Relaxed structures from a DFT study of these cases:
- P in place of one Ir atom in the top plane of the Ir(111) surface
- P in place of one Ir atom 2.2 Å below the Ir(111) surface
- P in place of one Ir atom 4.4 Å below the Ir(111) surface

They can include metastable forms, forms that only their symmetry keeps from distorting, and reference structures, such as a clean host or a free molecule. Many lattices were held, and may come from another functional. Learned potentials proposed many of the starting structures, and made any amorphous part.

A slab (53 Ir and 1 P atoms), relaxed in rev-vdW-DF2 with the first 18 atoms held:
54
Lattice="8.1915 0 0 -4.0958 7.0941 0 0 0 24.6" pbc="T T F"
Ir 1.365 0.788 5.5
Ir 4.096 0.788 5.5
Ir 6.826 0.788 5.5
Ir 0 3.153 5.5
Ir 2.731 3.153 5.5
Ir 5.461 3.153 5.5
Ir -1.365 5.518 5.5
Ir 1.365 5.518 5.5
Ir 4.096 5.518 5.5
Ir 0 0 7.73
Ir 2.731 0 7.73
Ir 5.461 0 7.73
Ir -1.365 2.365 7.73
Ir 1.365 2.365 7.73
Ir 4.096 2.365 7.73
Ir -2.73 4.729 7.73
Ir 0 4.729 7.73
Ir 2.73 4.729 7.73
Ir 0.002 1.569 9.935
Ir 2.729 1.576 9.942
Ir 5.459 1.578 9.936
Ir 1.362 3.939 9.935
Ir 4.084 3.94 9.933
Ir -2.73 6.308 9.939
Ir 0.004 6.31 9.931
Ir 2.73 6.306 9.936
Ir -1.37 3.944 9.951
Ir 1.36 0.789 12.175
Ir 4.1 0.781 12.17
Ir 6.828 0.789 12.173
Ir -0.006 3.148 12.159
Ir 2.725 3.156 12.176
Ir 5.46 3.157 12.162
Ir -1.357 5.516 12.167
Ir 1.364 5.513 12.169
Ir 4.1 5.515 12.172
Ir 2.749 0.009 14.396
Ir 5.462 0.01 14.403
Ir 1.395 2.338 14.423
Ir 4.103 2.367 14.364
Ir 6.797 2.375 14.376
Ir -2.704 4.746 14.372
Ir 0.011 4.697 14.37
Ir 2.735 4.721 14.393
Ir -4.09 7.085 14.388
Ir 4.163 4.03 16.547
Ir -0.178 1.557 16.569
P 2.267 1.552 16.571
Ir 5.296 1.57 16.577
Ir 1.414 3.923 16.6
Ir -1.365 3.95 16.56
Ir 0.081 6.204 16.558
Ir -2.688 6.344 16.601
Ir 2.727 6.289 16.589

A slab (53 Ir and 1 P atoms), relaxed in rev-vdW-DF2 with the first 18 atoms held:
54
Lattice="8.1915 0 0 -4.0958 7.0941 0 0 0 24.6" pbc="T T F"
Ir 1.365 0.788 5.5
Ir 4.096 0.788 5.5
Ir 6.826 0.788 5.5
Ir 0 3.153 5.5
Ir 2.731 3.153 5.5
Ir 5.461 3.153 5.5
Ir -1.365 5.518 5.5
Ir 1.365 5.518 5.5
Ir 4.096 5.518 5.5
Ir 0 0 7.73
Ir 2.731 0 7.73
Ir 5.461 0 7.73
Ir -1.365 2.365 7.73
Ir 1.365 2.365 7.73
Ir 4.096 2.365 7.73
Ir -2.73 4.729 7.73
Ir 0 4.729 7.73
Ir 2.73 4.729 7.73
Ir 0.003 1.571 9.931
Ir 2.729 1.576 9.936
Ir 5.464 1.58 9.936
Ir 1.363 3.941 9.933
Ir 4.087 3.941 9.935
Ir -2.728 6.306 9.936
Ir 0.006 6.311 9.931
Ir 2.729 6.307 9.938
Ir -1.366 3.944 9.966
Ir 1.362 0.784 12.169
Ir 4.099 0.789 12.17
Ir 6.826 0.792 12.173
Ir -0.007 3.148 12.169
Ir 2.729 3.154 12.169
Ir 5.449 3.16 12.164
Ir -1.359 5.522 12.172
Ir 1.364 5.515 12.168
Ir 4.099 5.516 12.178
Ir 0.02 0.004 14.393
Ir 2.743 0.032 14.392
Ir 5.452 0.016 14.392
Ir 1.378 2.342 14.371
Ir 4.066 2.351 14.4
Ir 6.806 2.388 14.375
Ir 0.019 4.696 14.382
Ir 2.729 4.697 14.395
Ir -2.707 4.762 14.388
Ir 4.17 4.013 16.532
Ir 0.08 6.223 16.541
Ir -0.191 1.526 16.577
Ir 5.367 1.587 16.552
Ir 1.453 3.845 16.604
Ir -1.378 3.982 16.557
Ir 2.703 6.261 16.563
Ir -2.626 6.421 16.617
P 1.908 1.608 17.423

A slab (53 Ir and 1 P atoms), relaxed in rev-vdW-DF2 with the first 18 atoms held:
54
Lattice="8.1915 0 0 -4.0958 7.0941 0 0 0 24.6" pbc="T T F"
Ir 1.365 0.788 5.5
Ir 4.096 0.788 5.5
Ir 6.826 0.788 5.5
Ir 0 3.153 5.5
Ir 2.731 3.153 5.5
Ir 5.461 3.153 5.5
Ir -1.365 5.518 5.5
Ir 1.365 5.518 5.5
Ir 4.096 5.518 5.5
Ir 0 0 7.73
Ir 2.731 0 7.73
Ir 5.461 0 7.73
Ir -1.365 2.365 7.73
Ir 1.365 2.365 7.73
Ir 4.096 2.365 7.73
Ir -2.73 4.729 7.73
Ir 0 4.729 7.73
Ir 2.73 4.729 7.73
Ir 0 1.577 9.942
Ir 2.734 1.574 9.934
Ir 5.462 1.576 9.935
Ir -1.365 3.941 9.939
Ir 1.367 3.943 9.94
Ir 4.095 3.939 9.937
Ir -2.73 6.307 9.937
Ir 0.001 6.303 9.935
Ir 2.73 6.307 9.934
Ir 4.108 0.78 12.145
Ir 1.364 0.788 12.177
Ir 6.824 0.782 12.158
Ir 2.732 3.143 12.173
Ir 5.462 3.136 12.173
Ir -0.001 3.16 12.186
Ir -1.352 5.525 12.171
Ir 1.377 5.525 12.155
Ir 4.085 5.522 12.172
Ir 2.725 0.006 14.378
Ir 8.148 0.007 14.36
Ir 4.105 2.331 14.375
Ir 6.826 2.344 14.365
Ir 1.35 2.366 14.393
Ir 2.729 4.72 14.364
Ir 5.453 4.73 14.393
Ir 0.032 4.77 14.373
P 5.155 0.03 14.882
Ir -0.034 1.549 16.546
Ir 2.677 6.322 16.525
Ir 2.696 1.59 16.577
Ir 5.462 1.617 16.628
Ir -1.407 3.947 16.55
Ir 4.077 3.938 16.555
Ir 1.367 3.958 16.558
Ir -2.77 6.302 16.557
Ir -0.077 6.254 16.705

A slab (53 Ir and 1 P atoms), relaxed in rev-vdW-DF2 with the first 18 atoms held:
54
Lattice="8.1915 0 0 -4.0958 7.0941 0 0 0 24.6" pbc="T T F"
Ir 1.365 0.788 5.5
Ir 4.096 0.788 5.5
Ir 6.826 0.788 5.5
Ir 0 3.153 5.5
Ir 2.731 3.153 5.5
Ir 5.461 3.153 5.5
Ir -1.365 5.518 5.5
Ir 1.365 5.518 5.5
Ir 4.096 5.518 5.5
Ir 0 0 7.73
Ir 2.731 0 7.73
Ir 5.461 0 7.73
Ir -1.365 2.365 7.73
Ir 1.365 2.365 7.73
Ir 4.096 2.365 7.73
Ir -2.73 4.729 7.73
Ir 0 4.729 7.73
Ir 2.73 4.729 7.73
Ir -0.009 1.571 9.935
Ir 2.734 1.574 9.933
Ir 5.462 1.578 9.935
Ir -1.359 3.938 9.932
Ir 4.096 3.942 9.937
Ir 1.365 3.951 9.935
Ir -2.732 6.305 9.938
Ir -0.001 6.304 9.935
Ir 2.731 6.306 9.938
Ir 1.385 0.794 12.152
Ir 4.124 0.771 12.177
Ir 6.806 0.785 12.177
Ir 0.016 3.143 12.161
Ir 2.735 3.133 12.152
Ir 5.465 3.144 12.173
Ir -1.355 5.519 12.173
Ir 1.358 5.537 12.177
Ir 4.085 5.524 12.17
Ir 2.766 0.007 14.349
Ir 4.107 2.33 14.349
Ir 8.17 0.02 14.356
Ir -1.35 2.378 14.368
Ir 1.385 2.353 14.374
Ir -0.004 4.709 14.368
Ir 2.702 4.738 14.356
Ir 5.456 4.732 14.421
P 2.073 6.685 15.511
Ir 2.781 1.547 16.526
Ir 5.46 1.593 16.528
Ir -0.016 6.297 16.528
Ir 0.025 1.588 16.597
Ir -1.322 3.915 16.567
Ir 1.367 3.914 16.597
Ir 4.112 3.929 16.576
Ir -2.713 6.296 16.576
Ir 3.016 6.138 17.395

A slab (53 Ir and 1 P atoms), relaxed in rev-vdW-DF2 with the first 18 atoms held:
54
Lattice="8.1915 0 0 -4.0958 7.0941 0 0 0 24.6" pbc="T T F"
Ir 1.365 0.788 5.5
Ir 4.096 0.788 5.5
Ir 6.826 0.788 5.5
Ir 0 3.153 5.5
Ir 2.731 3.153 5.5
Ir 5.461 3.153 5.5
Ir -1.365 5.518 5.5
Ir 1.365 5.518 5.5
Ir 4.096 5.518 5.5
Ir 0 0 7.73
Ir 2.731 0 7.73
Ir 5.461 0 7.73
Ir -1.365 2.365 7.73
Ir 1.365 2.365 7.73
Ir 4.096 2.365 7.73
Ir -2.73 4.729 7.73
Ir 0 4.729 7.73
Ir 2.73 4.729 7.73
Ir 0.004 1.568 9.941
Ir 2.738 1.569 9.943
Ir 5.47 1.577 9.937
Ir -1.351 3.932 9.93
Ir 4.099 3.937 9.936
Ir -2.707 6.293 9.94
Ir 0.021 6.311 9.928
Ir 2.726 6.307 9.94
Ir 1.363 3.944 9.951
Ir 1.393 0.767 12.175
Ir 4.118 0.804 12.166
Ir 6.813 0.79 12.169
Ir 0.02 3.143 12.175
Ir 2.717 3.149 12.167
Ir 5.49 3.177 12.164
P -1.775 5.529 12.16
Ir 1.271 5.512 12.172
Ir 4.024 5.516 12.172
Ir -1.359 2.371 14.378
Ir 1.374 2.355 14.383
Ir 4.097 2.373 14.381
Ir -2.715 4.739 14.387
Ir 0.007 4.72 14.416
Ir 2.718 4.723 14.382
Ir -4.094 7.093 14.388
Ir -1.35 7.077 14.391
Ir 1.355 7.086 14.369
Ir 0.002 1.576 16.561
Ir 2.736 1.577 16.564
Ir 5.458 1.574 16.559
Ir -1.379 3.934 16.578
Ir 1.378 3.926 16.573
Ir 4.084 3.933 16.58
Ir -2.735 6.299 16.578
Ir 0.003 6.305 16.581
Ir 2.727 6.3 16.56
